Relaxed structures from a DFT study of the reaction BH3(g) + Cl* → BH2* + HCl(g) (exchange with a surface group; the two bonds swap partners) at a surface Si atom on Cl-covered Si(001)-2×1

They can include metastable forms, forms that only their symmetry keeps from distorting, and reference structures, such as a clean host or a free molecule. Many lattices were held, and may come from another functional. Learned potentials proposed many of the starting structures, and made any amorphous part.

A slab (1 B, 16 Cl, 35 H and 112 Si atoms), relaxed in r2SCAN+rVV10 with the first 64 atoms held:
164
Lattice="15.3748 0 0 0 15.3748 0 0 0 27.5" pbc="T T F"
H 1.922 0.789 6
H 5.766 0.789 6
H 9.609 0.789 6
H 13.453 0.789 6
H 1.922 3.055 6
H 5.766 3.055 6
H 9.609 3.055 6
H 13.453 3.055 6
H 1.922 4.633 6
H 5.766 4.633 6
H 9.609 4.633 6
H 13.453 4.633 6
H 1.922 6.899 6
H 5.766 6.899 6
H 9.609 6.899 6
H 13.453 6.899 6
H 1.922 8.476 6
H 5.766 8.476 6
H 9.609 8.476 6
H 13.453 8.476 6
H 1.922 10.742 6
H 5.766 10.742 6
H 9.609 10.742 6
H 13.453 10.742 6
H 1.922 12.32 6
H 5.766 12.32 6
H 9.609 12.32 6
H 13.453 12.32 6
H 1.922 14.586 6
H 5.766 14.586 6
H 9.609 14.586 6
H 13.453 14.586 6
Si 1.922 1.922 6.968
Si 5.766 1.922 6.968
Si 9.609 1.922 6.968
Si 13.453 1.922 6.968
Si 1.922 5.766 6.968
Si 5.766 5.766 6.968
Si 9.609 5.766 6.968
Si 13.453 5.766 6.968
Si 1.922 9.609 6.968
Si 5.766 9.609 6.968
Si 9.609 9.609 6.968
Si 13.453 9.609 6.968
Si 1.922 13.453 6.968
Si 5.766 13.453 6.968
Si 9.609 13.453 6.968
Si 13.453 13.453 6.968
Si 0 1.922 8.327
Si 3.844 1.922 8.327
Si 7.687 1.922 8.327
Si 11.531 1.922 8.327
Si 0 5.766 8.327
Si 3.844 5.766 8.327
Si 7.687 5.766 8.327
Si 11.531 5.766 8.327
Si 0 9.609 8.327
Si 3.844 9.609 8.327
Si 7.687 9.609 8.327
Si 11.531 9.609 8.327
Si 0 13.453 8.327
Si 3.844 13.453 8.327
Si 7.687 13.453 8.327
Si 11.531 13.453 8.327
Si 3.873 -0.001 9.683
Si 7.653 0.001 9.682
Si 11.56 0 9.682
Si 15.344 0 9.683
Si 3.872 3.843 9.682
Si 7.654 3.844 9.682
Si 11.562 3.843 9.68
Si 15.344 3.844 9.683
Si 3.875 7.688 9.683
Si 7.657 7.688 9.683
Si 11.562 7.688 9.682
Si 15.345 7.688 9.683
Si 3.874 11.531 9.684
Si 7.657 11.53 9.684
Si 11.561 11.53 9.684
Si 15.344 11.531 9.684
Si 1.921 -0.001 10.963
Si 9.606 0 10.957
Si 1.921 3.843 10.962
Si 9.609 3.841 10.956
Si 1.922 7.687 10.962
Si 9.61 7.689 10.96
Si 1.922 11.53 10.963
Si 9.609 11.528 10.963
Si 5.763 -0.001 11.117
Si 13.452 0.002 11.114
Si 5.762 3.843 11.115
Si 13.451 3.844 11.116
Si 5.766 7.689 11.118
Si 13.453 7.689 11.117
Si 5.765 11.531 11.118
Si 13.452 11.531 11.117
Si 1.921 1.921 12.284
Si 9.607 1.921 12.278
Si 1.922 5.765 12.283
Si 9.609 5.763 12.273
Si 1.922 9.609 12.284
Si 9.609 9.607 12.288
Si 1.921 13.452 12.284
Si 9.605 13.454 12.277
Si 5.759 1.922 12.513
Si 13.449 1.923 12.512
Si 5.762 5.765 12.511
Si 13.451 5.767 12.512
Si 5.77 9.61 12.516
Si 13.454 9.609 12.516
Si 5.765 13.453 12.516
Si 13.453 13.455 12.51
Si 7.783 5.763 13.75
Si 0.089 1.923 13.759
Si 3.747 1.923 13.768
Si 7.777 1.92 13.755
Si 11.434 1.924 13.762
Si 0.092 5.768 13.761
Si 3.75 5.764 13.766
Si 11.432 5.764 13.758
Si 0.095 9.611 13.767
Si 3.753 9.61 13.762
Si 7.784 9.61 13.773
Si 11.439 9.615 13.768
Si 7.782 13.449 13.763
Si 0.091 13.453 13.764
Si 3.749 13.455 13.765
Si 11.435 13.46 13.75
Si 0.705 0.003 14.972
Si 3.124 0 14.979
Si 8.395 0 14.969
Si 10.814 0.001 14.972
Si 0.703 3.845 14.972
Si 3.123 3.845 14.981
Si 8.39 3.841 14.967
Si 10.808 3.844 14.975
Si 0.715 7.688 14.975
Si 3.133 7.688 14.973
Si 8.382 7.678 14.982
Si 10.804 7.688 14.965
Si 0.715 11.533 14.979
Si 3.134 11.531 14.974
Si 8.409 11.533 14.985
Si 10.83 11.544 14.973
Cl 3.815 -0.001 16.916
Cl 7.684 -0.001 16.899
Cl 11.511 0 16.907
Cl 15.368 0.008 16.901
Cl 3.812 3.847 16.918
Cl 7.668 3.833 16.892
Cl 11.501 3.838 16.912
Cl 15.358 3.85 16.897
Cl 7.621 7.624 16.885
Cl 11.615 7.603 16.882
Cl 0.025 7.684 16.913
Cl 3.832 7.686 16.906
Cl 0.03 11.531 16.918
Cl 3.845 11.527 16.903
Cl 7.71 11.538 16.917
Cl 11.593 11.576 16.876
H 9.806 9.415 18.204
B 10.535 8.705 18.826
H 11.591 9.128 19.189
H 10.122 7.676 19.265

A slab (1 B, 16 Cl, 35 H and 112 Si atoms), relaxed in r2SCAN+rVV10 with the first 64 atoms held:
164
Lattice="15.3748 0 0 0 15.3748 0 0 0 27.5" pbc="T T F"
H 1.922 0.789 6
H 5.766 0.789 6
H 9.609 0.789 6
H 13.453 0.789 6
H 1.922 3.055 6
H 5.766 3.055 6
H 9.609 3.055 6
H 13.453 3.055 6
H 1.922 4.633 6
H 5.766 4.633 6
H 9.609 4.633 6
H 13.453 4.633 6
H 1.922 6.899 6
H 5.766 6.899 6
H 9.609 6.899 6
H 13.453 6.899 6
H 1.922 8.476 6
H 5.766 8.476 6
H 9.609 8.476 6
H 13.453 8.476 6
H 1.922 10.742 6
H 5.766 10.742 6
H 9.609 10.742 6
H 13.453 10.742 6
H 1.922 12.32 6
H 5.766 12.32 6
H 9.609 12.32 6
H 13.453 12.32 6
H 1.922 14.586 6
H 5.766 14.586 6
H 9.609 14.586 6
H 13.453 14.586 6
Si 1.922 1.922 6.968
Si 5.766 1.922 6.968
Si 9.609 1.922 6.968
Si 13.453 1.922 6.968
Si 1.922 5.766 6.968
Si 5.766 5.766 6.968
Si 9.609 5.766 6.968
Si 13.453 5.766 6.968
Si 1.922 9.609 6.968
Si 5.766 9.609 6.968
Si 9.609 9.609 6.968
Si 13.453 9.609 6.968
Si 1.922 13.453 6.968
Si 5.766 13.453 6.968
Si 9.609 13.453 6.968
Si 13.453 13.453 6.968
Si 0 1.922 8.327
Si 3.844 1.922 8.327
Si 7.687 1.922 8.327
Si 11.531 1.922 8.327
Si 0 5.766 8.327
Si 3.844 5.766 8.327
Si 7.687 5.766 8.327
Si 11.531 5.766 8.327
Si 0 9.609 8.327
Si 3.844 9.609 8.327
Si 7.687 9.609 8.327
Si 11.531 9.609 8.327
Si 0 13.453 8.327
Si 3.844 13.453 8.327
Si 7.687 13.453 8.327
Si 11.531 13.453 8.327
Si 3.874 0 9.681
Si 7.656 0 9.679
Si 11.567 0.001 9.677
Si 15.347 0 9.68
Si 3.878 3.844 9.685
Si 7.655 3.844 9.683
Si 11.556 3.843 9.68
Si 15.342 3.842 9.678
Si 3.878 7.688 9.689
Si 7.655 7.689 9.687
Si 11.553 7.689 9.686
Si 15.347 7.688 9.683
Si 3.88 11.528 9.687
Si 7.655 11.53 9.685
Si 11.561 11.532 9.679
Si 15.352 11.529 9.685
Si 9.613 0.01 10.948
Si 1.92 3.837 10.952
Si 9.605 3.855 10.961
Si 1.924 7.685 10.965
Si 9.602 7.693 10.974
Si 1.93 11.521 10.969
Si 9.609 11.532 10.958
Si 1.922 15.37 10.96
Si 5.766 0.001 11.113
Si 13.458 0.003 11.11
Si 13.449 3.839 11.105
Si 5.769 3.852 11.124
Si 5.769 7.689 11.131
Si 13.452 7.684 11.108
Si 5.769 11.517 11.131
Si 13.454 11.535 11.106
Si 1.92 1.918 12.277
Si 9.611 1.928 12.272
Si 1.916 5.754 12.274
Si 9.589 5.769 12.291
Si 1.935 9.6 12.3
Si 9.6 9.623 12.293
Si 1.926 13.448 12.282
Si 9.622 13.464 12.262
Si 5.767 1.923 12.509
Si 13.453 1.922 12.508
Si 5.782 5.771 12.535
Si 13.438 5.757 12.496
Si 13.449 9.613 12.493
Si 5.765 13.452 12.507
Si 13.463 13.457 12.502
Si 5.781 9.6 12.552
Si 0.074 5.747 13.739
Si 11.43 5.768 13.748
Si 0.08 9.616 13.747
Si 11.444 9.596 13.746
Si 7.791 13.478 13.737
Si 11.451 13.466 13.744
Si 0.092 1.919 13.76
Si 3.75 1.916 13.753
Si 7.785 1.935 13.752
Si 11.438 1.929 13.754
Si 3.744 5.753 13.755
Si 7.793 5.815 13.809
Si 3.757 9.584 13.808
Si 7.802 9.571 13.816
Si 3.754 13.448 13.763
Si 0.097 13.451 13.763
Si 0.652 7.679 14.938
Si 10.865 11.533 14.943
Si 8.456 11.559 14.908
Si 0.715 -0.001 14.974
Si 8.409 0.017 14.963
Si 10.826 0.007 14.963
Si 0.709 3.841 14.971
Si 3.128 3.833 14.968
Si 10.818 3.849 14.965
Si 8.398 3.856 14.969
Si 3.057 7.644 14.976
Si 10.813 7.682 14.966
Si 0.707 11.526 14.975
Si 3.127 11.527 14.975
Si 3.134 15.372 14.97
Si 8.402 7.691 15.129
Cl 11.669 7.683 16.845
Cl 0.023 -0.001 16.912
Cl 3.848 -0.001 16.9
Cl 7.701 0.023 16.897
Cl 11.531 -0.001 16.896
Cl 0.012 3.847 16.906
Cl 3.844 3.803 16.896
Cl 7.705 3.8 16.908
Cl 11.537 3.842 16.893
Cl 15.318 7.681 16.867
Cl 0.013 11.523 16.912
Cl 11.537 11.539 16.888
Cl 3.827 11.552 16.92
Cl 7.875 11.786 16.936
Cl 3.514 7.465 16.98
B 7.94 7.814 17.104
H 6.898 10.168 17.18
Cl 6.276 8.985 17.29
H 7.569 6.798 17.605
H 8.753 8.458 17.702

A slab (1 B, 16 Cl, 35 H and 112 Si atoms), relaxed in r2SCAN+rVV10 with the first 64 atoms held:
164
Lattice="15.3748 0 0 0 15.3748 0 0 0 27.5" pbc="T T F"
H 1.922 0.789 6
H 5.766 0.789 6
H 9.609 0.789 6
H 13.453 0.789 6
H 1.922 3.055 6
H 5.766 3.055 6
H 9.609 3.055 6
H 13.453 3.055 6
H 1.922 4.633 6
H 5.766 4.633 6
H 9.609 4.633 6
H 13.453 4.633 6
H 1.922 6.899 6
H 5.766 6.899 6
H 9.609 6.899 6
H 13.453 6.899 6
H 1.922 8.476 6
H 5.766 8.476 6
H 9.609 8.476 6
H 13.453 8.476 6
H 1.922 10.742 6
H 5.766 10.742 6
H 9.609 10.742 6
H 13.453 10.742 6
H 1.922 12.32 6
H 5.766 12.32 6
H 9.609 12.32 6
H 13.453 12.32 6
H 1.922 14.586 6
H 5.766 14.586 6
H 9.609 14.586 6
H 13.453 14.586 6
Si 1.922 1.922 6.968
Si 5.766 1.922 6.968
Si 9.609 1.922 6.968
Si 13.453 1.922 6.968
Si 1.922 5.766 6.968
Si 5.766 5.766 6.968
Si 9.609 5.766 6.968
Si 13.453 5.766 6.968
Si 1.922 9.609 6.968
Si 5.766 9.609 6.968
Si 9.609 9.609 6.968
Si 13.453 9.609 6.968
Si 1.922 13.453 6.968
Si 5.766 13.453 6.968
Si 9.609 13.453 6.968
Si 13.453 13.453 6.968
Si 0 1.922 8.327
Si 3.844 1.922 8.327
Si 7.687 1.922 8.327
Si 11.531 1.922 8.327
Si 0 5.766 8.327
Si 3.844 5.766 8.327
Si 7.687 5.766 8.327
Si 11.531 5.766 8.327
Si 0 9.609 8.327
Si 3.844 9.609 8.327
Si 7.687 9.609 8.327
Si 11.531 9.609 8.327
Si 0 13.453 8.327
Si 3.844 13.453 8.327
Si 7.687 13.453 8.327
Si 11.531 13.453 8.327
Si 3.874 -0.001 9.683
Si 7.658 0 9.683
Si 11.563 -0.001 9.683
Si 15.345 0 9.683
Si 3.874 3.844 9.683
Si 7.657 3.844 9.683
Si 11.562 3.844 9.683
Si 15.344 3.844 9.684
Si 3.873 7.687 9.683
Si 7.656 7.687 9.682
Si 11.562 7.687 9.682
Si 15.344 7.687 9.684
Si 3.874 11.531 9.684
Si 7.656 11.531 9.681
Si 11.564 11.531 9.682
Si 15.346 11.531 9.683
Si 1.923 -0.001 10.962
Si 9.611 0 10.959
Si 1.922 3.844 10.962
Si 9.609 3.845 10.961
Si 1.922 7.687 10.963
Si 9.609 7.687 10.958
Si 1.922 11.53 10.963
Si 9.61 11.535 10.956
Si 5.766 -0.001 11.115
Si 13.455 0 11.117
Si 5.766 3.844 11.117
Si 13.453 3.844 11.118
Si 5.765 7.686 11.116
Si 13.453 7.687 11.117
Si 5.767 11.531 11.116
Si 13.456 11.531 11.116
Si 1.924 1.922 12.283
Si 9.613 1.921 12.279
Si 1.922 5.765 12.284
Si 9.61 5.767 12.283
Si 1.922 9.608 12.286
Si 9.611 9.613 12.272
Si 1.924 13.452 12.284
Si 9.612 13.454 12.281
Si 5.766 1.921 12.511
Si 13.454 1.922 12.515
Si 5.762 5.766 12.514
Si 13.45 5.765 12.515
Si 5.766 9.608 12.512
Si 13.456 9.609 12.512
Si 5.77 13.453 12.512
Si 13.459 13.453 12.513
Si 0.095 1.92 13.763
Si 3.753 1.924 13.764
Si 7.783 1.916 13.755
Si 11.438 1.926 13.763
Si 0.091 5.765 13.762
Si 3.749 5.765 13.768
Si 7.78 5.759 13.761
Si 11.435 5.764 13.768
Si 0.093 9.609 13.768
Si 3.753 9.607 13.764
Si 7.787 9.612 13.754
Si 11.436 9.612 13.752
Si 0.098 13.452 13.768
Si 3.756 13.452 13.76
Si 7.785 13.451 13.763
Si 11.443 13.454 13.757
Si 0.721 0 14.978
Si 3.139 -0.001 14.971
Si 8.407 -0.001 14.975
Si 10.825 0 14.969
Si 0.707 3.843 14.973
Si 3.126 3.843 14.98
Si 8.39 3.835 14.972
Si 10.811 3.843 14.982
Si 0.71 7.685 14.978
Si 3.128 7.687 14.979
Si 8.411 7.687 14.957
Si 10.834 7.693 14.978
Si 0.72 11.53 14.98
Si 3.139 11.53 14.972
Si 8.407 11.53 14.975
Si 10.825 11.533 14.969
Cl 0.037 0.002 16.918
Cl 3.854 -0.001 16.899
Cl 7.721 0 16.913
Cl 11.538 0 16.897
Cl 3.815 3.843 16.917
Cl 7.645 3.822 16.884
Cl 11.508 3.845 16.916
Cl 15.365 3.843 16.9
Cl 0.021 7.68 16.915
Cl 3.812 7.687 16.918
Cl 11.596 7.735 16.881
Cl 7.578 7.762 16.865
Cl 0.037 11.529 16.919
Cl 3.852 11.527 16.901
Cl 7.714 11.53 16.911
Cl 11.54 11.535 16.896
H 9.38 5.992 18.273
B 8.69 6.766 18.86
H 9.144 7.81 19.215
H 7.626 6.411 19.267

A slab (1 B, 16 Cl, 35 H and 112 Si atoms), relaxed in r2SCAN+rVV10 with the first 64 atoms held:
164
Lattice="15.3748 0 0 0 15.3748 0 0 0 27.5" pbc="T T F"
H 1.922 0.789 6
H 5.766 0.789 6
H 9.609 0.789 6
H 13.453 0.789 6
H 1.922 3.055 6
H 5.766 3.055 6
H 9.609 3.055 6
H 13.453 3.055 6
H 1.922 4.633 6
H 5.766 4.633 6
H 9.609 4.633 6
H 13.453 4.633 6
H 1.922 6.899 6
H 5.766 6.899 6
H 9.609 6.899 6
H 13.453 6.899 6
H 1.922 8.476 6
H 5.766 8.476 6
H 9.609 8.476 6
H 13.453 8.476 6
H 1.922 10.742 6
H 5.766 10.742 6
H 9.609 10.742 6
H 13.453 10.742 6
H 1.922 12.32 6
H 5.766 12.32 6
H 9.609 12.32 6
H 13.453 12.32 6
H 1.922 14.586 6
H 5.766 14.586 6
H 9.609 14.586 6
H 13.453 14.586 6
Si 1.922 1.922 6.968
Si 5.766 1.922 6.968
Si 9.609 1.922 6.968
Si 13.453 1.922 6.968
Si 1.922 5.766 6.968
Si 5.766 5.766 6.968
Si 9.609 5.766 6.968
Si 13.453 5.766 6.968
Si 1.922 9.609 6.968
Si 5.766 9.609 6.968
Si 9.609 9.609 6.968
Si 13.453 9.609 6.968
Si 1.922 13.453 6.968
Si 5.766 13.453 6.968
Si 9.609 13.453 6.968
Si 13.453 13.453 6.968
Si 0 1.922 8.327
Si 3.844 1.922 8.327
Si 7.687 1.922 8.327
Si 11.531 1.922 8.327
Si 0 5.766 8.327
Si 3.844 5.766 8.327
Si 7.687 5.766 8.327
Si 11.531 5.766 8.327
Si 0 9.609 8.327
Si 3.844 9.609 8.327
Si 7.687 9.609 8.327
Si 11.531 9.609 8.327
Si 0 13.453 8.327
Si 3.844 13.453 8.327
Si 7.687 13.453 8.327
Si 11.531 13.453 8.327
Si 3.87 0.001 9.677
Si 7.656 0 9.678
Si 11.573 0.001 9.671
Si 15.347 0 9.682
Si 3.872 3.844 9.678
Si 7.657 3.844 9.68
Si 11.572 3.843 9.674
Si 15.346 3.844 9.683
Si 3.875 7.69 9.687
Si 7.655 7.689 9.688
Si 11.551 7.693 9.692
Si 15.34 7.688 9.685
Si 3.874 11.528 9.686
Si 7.654 11.53 9.687
Si 11.551 11.525 9.691
Si 15.34 11.53 9.685
Si 9.621 0.005 10.934
Si 9.62 3.841 10.94
Si 1.923 -0.001 10.962
Si 1.923 3.844 10.961
Si 1.919 7.688 10.961
Si 9.597 7.698 10.983
Si 1.919 11.53 10.962
Si 9.596 11.514 10.982
Si 5.758 0.003 11.104
Si 13.456 0 11.114
Si 5.761 3.845 11.107
Si 13.456 3.845 11.115
Si 5.766 7.693 11.125
Si 13.447 7.689 11.12
Si 5.766 11.523 11.124
Si 13.447 11.528 11.12
Si 1.924 1.922 12.281
Si 9.624 1.921 12.254
Si 1.923 5.766 12.282
Si 9.621 5.752 12.266
Si 1.913 9.609 12.283
Si 9.559 9.605 12.347
Si 1.922 13.452 12.282
Si 9.626 13.467 12.253
Si 5.758 1.923 12.499
Si 13.455 1.923 12.508
Si 5.762 5.762 12.506
Si 13.453 5.766 12.514
Si 5.768 9.608 12.542
Si 13.438 9.609 12.523
Si 5.751 13.459 12.497
Si 13.453 13.454 12.51
Si 7.787 1.928 13.712
Si 7.789 5.744 13.726
Si 7.784 13.499 13.699
Si 0.094 1.923 13.758
Si 3.751 1.922 13.765
Si 11.44 1.926 13.75
Si 0.094 5.766 13.762
Si 3.751 5.766 13.763
Si 11.437 5.767 13.763
Si 0.086 9.608 13.765
Si 3.739 9.608 13.764
Si 11.421 9.607 13.787
Si 0.092 13.452 13.759
Si 3.748 13.453 13.768
Si 11.437 13.462 13.756
Si 7.736 9.594 13.889
Si 8.397 0.027 14.941
Si 8.406 11.612 14.926
Si 0.705 0.001 14.97
Si 3.125 0.001 14.978
Si 10.812 0.01 14.964
Si 0.711 3.843 14.973
Si 3.132 3.845 14.974
Si 8.398 3.823 14.95
Si 10.813 3.842 14.964
Si 8.396 7.605 15.016
Si 0.71 7.687 14.976
Si 3.13 7.686 14.978
Si 10.812 7.679 14.996
Si 0.706 11.531 14.975
Si 3.126 11.529 14.979
Si 10.818 11.547 14.982
H 6.729 9.662 16.756
Cl 11.494 0.011 16.904
Cl 15.358 -0.001 16.896
Cl 7.666 0.074 16.863
Cl 7.698 3.679 16.876
Cl 3.848 3.845 16.902
Cl 11.503 3.835 16.901
Cl 15.368 3.84 16.901
Cl 7.744 7.098 16.904
Cl 3.853 7.689 16.902
Cl 11.536 7.676 16.919
Cl 15.371 7.686 16.905
H 8.781 9.702 16.944
Cl 3.839 11.527 16.909
Cl 15.364 11.534 16.903
Cl 11.494 11.578 16.922
Cl 7.696 12.033 16.872
Cl 3.816 15.372 16.915
B 7.694 9.954 17.404
H 7.603 10.007 18.592

A slab (1 B, 15 Cl, 34 H and 112 Si atoms), relaxed in r2SCAN+rVV10 with the first 64 atoms held:
162
Lattice="15.3748 0 0 0 15.3748 0 0 0 27.5" pbc="T T F"
H 1.922 0.789 6
H 5.766 0.789 6
H 9.609 0.789 6
H 13.453 0.789 6
H 1.922 3.055 6
H 5.766 3.055 6
H 9.609 3.055 6
H 13.453 3.055 6
H 1.922 4.633 6
H 5.766 4.633 6
H 9.609 4.633 6
H 13.453 4.633 6
H 1.922 6.899 6
H 5.766 6.899 6
H 9.609 6.899 6
H 13.453 6.899 6
H 1.922 8.476 6
H 5.766 8.476 6
H 9.609 8.476 6
H 13.453 8.476 6
H 1.922 10.742 6
H 5.766 10.742 6
H 9.609 10.742 6
H 13.453 10.742 6
H 1.922 12.32 6
H 5.766 12.32 6
H 9.609 12.32 6
H 13.453 12.32 6
H 1.922 14.586 6
H 5.766 14.586 6
H 9.609 14.586 6
H 13.453 14.586 6
Si 1.922 1.922 6.968
Si 5.766 1.922 6.968
Si 9.609 1.922 6.968
Si 13.453 1.922 6.968
Si 1.922 5.766 6.968
Si 5.766 5.766 6.968
Si 9.609 5.766 6.968
Si 13.453 5.766 6.968
Si 1.922 9.609 6.968
Si 5.766 9.609 6.968
Si 9.609 9.609 6.968
Si 13.453 9.609 6.968
Si 1.922 13.453 6.968
Si 5.766 13.453 6.968
Si 9.609 13.453 6.968
Si 13.453 13.453 6.968
Si 0 1.922 8.327
Si 3.844 1.922 8.327
Si 7.687 1.922 8.327
Si 11.531 1.922 8.327
Si 0 5.766 8.327
Si 3.844 5.766 8.327
Si 7.687 5.766 8.327
Si 11.531 5.766 8.327
Si 0 9.609 8.327
Si 3.844 9.609 8.327
Si 7.687 9.609 8.327
Si 11.531 9.609 8.327
Si 0 13.453 8.327
Si 3.844 13.453 8.327
Si 7.687 13.453 8.327
Si 11.531 13.453 8.327
Si 3.874 0 9.685
Si 7.656 0 9.685
Si 11.554 0 9.688
Si 15.341 0 9.684
Si 3.876 3.844 9.685
Si 7.655 3.843 9.684
Si 11.558 3.843 9.683
Si 15.344 3.843 9.682
Si 3.873 7.687 9.681
Si 7.657 7.687 9.68
Si 11.567 7.686 9.676
Si 15.347 7.687 9.682
Si 3.876 11.531 9.684
Si 7.656 11.532 9.682
Si 11.563 11.534 9.679
Si 15.346 11.532 9.682
Si 9.616 7.683 10.947
Si 1.92 -0.001 10.961
Si 9.601 -0.001 10.974
Si 1.922 3.844 10.96
Si 9.605 3.842 10.964
Si 1.923 7.687 10.962
Si 1.923 11.53 10.962
Si 9.611 11.536 10.955
Si 5.766 0 11.121
Si 13.449 0 11.118
Si 5.768 3.847 11.123
Si 13.45 3.842 11.113
Si 5.763 7.686 11.113
Si 13.455 7.687 11.112
Si 5.768 11.53 11.12
Si 13.453 11.534 11.112
Si 1.919 1.922 12.281
Si 9.6 1.925 12.294
Si 1.922 5.765 12.282
Si 9.606 5.77 12.275
Si 1.925 9.609 12.284
Si 9.622 9.607 12.255
Si 9.599 13.447 12.294
Si 1.919 13.453 12.282
Si 5.764 1.923 12.519
Si 13.448 1.923 12.513
Si 5.771 5.773 12.521
Si 13.449 5.763 12.505
Si 5.769 9.602 12.512
Si 13.454 9.612 12.503
Si 5.764 13.451 12.519
Si 13.449 13.453 12.514
Si 7.804 9.579 13.728
Si 11.439 9.607 13.745
Si 0.089 1.922 13.761
Si 3.746 1.922 13.762
Si 7.772 1.931 13.783
Si 11.433 1.925 13.767
Si 0.086 5.762 13.755
Si 3.75 5.767 13.766
Si 7.791 5.809 13.767
Si 11.435 5.769 13.75
Si 0.089 9.613 13.755
Si 3.754 9.607 13.768
Si 7.771 13.445 13.786
Si 0.09 13.452 13.762
Si 3.747 13.453 13.764
Si 11.434 13.452 13.766
Si 0.707 0 14.973
Si 3.126 0 14.974
Si 8.397 0.001 14.985
Si 10.816 0.001 14.978
Si 0.707 3.845 14.972
Si 3.126 3.844 14.974
Si 8.395 3.878 14.965
Si 10.815 3.852 14.97
Si 0.693 7.687 14.962
Si 3.106 7.686 14.971
Si 8.414 7.707 15.048
Si 10.818 7.69 14.96
Si 0.709 11.53 14.974
Si 3.128 11.53 14.974
Si 8.401 11.49 14.951
Si 10.819 11.523 14.966
Cl 0.001 0 16.906
Cl 3.83 0.001 16.908
Cl 11.52 0 16.912
Cl 0 3.846 16.904
Cl 3.832 3.838 16.907
Cl 11.513 3.856 16.906
Cl 7.699 3.982 16.907
Cl 3.725 7.678 16.934
Cl 11.601 7.693 16.869
Cl 15.373 7.687 16.897
B 7.721 7.917 16.915
Cl 7.696 11.296 16.89
Cl 0.007 11.528 16.908
Cl 3.834 11.532 16.908
Cl 11.514 11.518 16.903
Cl 7.7 15.365 16.922
H 6.551 7.925 17.12
H 8.497 8.039 17.81
